Relaxed structures: Im-3m Cr(100) on Fd-3m MgAl2O4(100)

4 cells of Cr(100) on 1 of MgAl2O4(100), with [001] along [011]; the film is strained by −3.4% and −3.4% in the plane and +3.8% along its normal. The learned potential PET-MAD placed the film on the substrate, for up to three pairs of terminations. DFT then relaxed up to 6 Å on each side of the interface, with the rest of the substrate held and the rest of the film rigid, and the same atoms of each slab alone.

The interface (Al18Cr32Mg9O36), relaxed in r2SCAN+rVV10:
95
Lattice="5.7005 0 0 0 5.7005 0 0 0 44.8" pbc="T T F"
O 1.285 3.203 6.883
O 4.088 4.568 7.431
Al 5.66 3.941 7.517
Mg 2.751 3.095 8.054
O 5.614 1.124 9.127
O 2.785 1.272 9.233
Al 4.183 5.614 9.166
O 0.094 4.374 9.258
Al 1.347 0.054 9.491
O 2.715 4.439 9.503
Mg 0.008 2.702 10.297
O 4.086 0.012 11.176
O 1.56 0.078 11.295
Al 2.87 1.448 11.32
Al 2.835 4.282 11.34
O 1.573 2.844 11.443
O 4.125 2.849 11.42
Mg 5.639 5.698 12.343
O 2.85 1.578 13.234
O 2.85 4.122 13.234
Al 1.425 2.85 13.342
Al 4.275 2.85 13.342
O 0 1.578 13.45
O 0 4.122 13.45
Mg 2.85 0 14.35
O 1.272 2.85 15.249
O 4.429 2.85 15.249
Al 0 1.425 15.357
Al 0 4.275 15.357
O 1.272 0 15.466
O 4.429 0 15.466
Mg 2.85 2.85 16.365
O 0 1.272 17.265
O 0 4.429 17.265
Al 1.425 0 17.373
Al 4.275 0 17.373
O 2.85 1.272 17.481
O 2.85 4.429 17.481
Mg 0 2.85 18.381
O 1.578 0 19.28
O 4.122 0 19.28
Al 2.85 1.425 19.388
Al 2.85 4.275 19.388
O 1.578 2.85 19.497
O 4.122 2.85 19.497
Mg 0.002 5.652 20.398
O 2.853 1.577 21.297
O 2.852 4.118 21.306
O 0.001 1.576 21.449
Al 4.267 2.85 21.409
Al 1.427 2.862 21.414
O 5.683 4.093 21.556
Mg 2.942 5.697 22.415
Al 0.014 1.348 23.261
O 1.257 2.775 23.323
O 4.419 2.774 23.401
O 4.532 0.018 23.495
Al 5.637 4.242 23.55
O 1.333 5.679 23.522
Mg 2.792 2.713 24.575
Al 1.837 5.299 25.259
O 0.293 4.341 25.395
O 1.93 1.325 25.745
Cr 0.46 1.314 27.262
Cr 3.131 1.266 27.335
Cr 0.285 4.131 27.275
Cr 3.166 4.125 27.309
Cr 1.768 2.707 28.844
Cr 4.625 2.687 28.795
Cr 1.76 5.529 28.823
Cr 4.624 5.546 28.797
Cr 0.343 1.266 30.301
Cr 3.205 1.265 30.306
Cr 0.34 4.116 30.306
Cr 3.203 4.116 30.312
Cr 1.772 2.691 31.804
Cr 4.622 2.691 31.799
Cr 1.772 5.541 31.8
Cr 4.623 5.542 31.8
Cr 0.348 1.266 33.28
Cr 3.198 1.266 33.28
Cr 0.348 4.116 33.28
Cr 3.198 4.116 33.28
Cr 1.773 2.691 34.811
Cr 4.623 2.691 34.811
Cr 1.773 5.541 34.811
Cr 4.623 5.541 34.811
Cr 0.348 1.266 36.341
Cr 3.198 1.266 36.341
Cr 0.348 4.116 36.341
Cr 3.198 4.116 36.341
Cr 1.773 2.691 37.872
Cr 4.623 2.691 37.872
Cr 1.773 5.541 37.872
Cr 4.623 5.541 37.872

The strained slab of Im-3m Cr(100) alone (Cr32), relaxed in r2SCAN+rVV10:
32
Lattice="5.7005 0 0 0 5.7005 0 0 0 24" pbc="T T F"
Cr 0.392 1.333 6.752
Cr 3.242 1.333 6.752
Cr 0.392 4.184 6.752
Cr 3.242 4.184 6.752
Cr 1.817 2.758 8.258
Cr 4.667 2.758 8.258
Cr 1.817 5.609 8.258
Cr 4.667 5.609 8.258
Cr 0.392 1.333 9.776
Cr 3.242 1.333 9.776
Cr 0.392 4.184 9.776
Cr 3.242 4.184 9.776
Cr 1.817 2.758 11.272
Cr 4.667 2.758 11.272
Cr 1.817 5.609 11.272
Cr 4.667 5.609 11.272
Cr 0.392 1.333 12.765
Cr 3.242 1.333 12.765
Cr 0.392 4.184 12.765
Cr 3.242 4.184 12.765
Cr 1.817 2.758 14.296
Cr 4.667 2.758 14.296
Cr 1.817 5.609 14.296
Cr 4.667 5.609 14.296
Cr 0.392 1.333 15.827
Cr 3.242 1.333 15.827
Cr 0.392 4.184 15.827
Cr 3.242 4.184 15.827
Cr 1.817 2.758 17.357
Cr 4.667 2.758 17.357
Cr 1.817 5.609 17.357
Cr 4.667 5.609 17.357
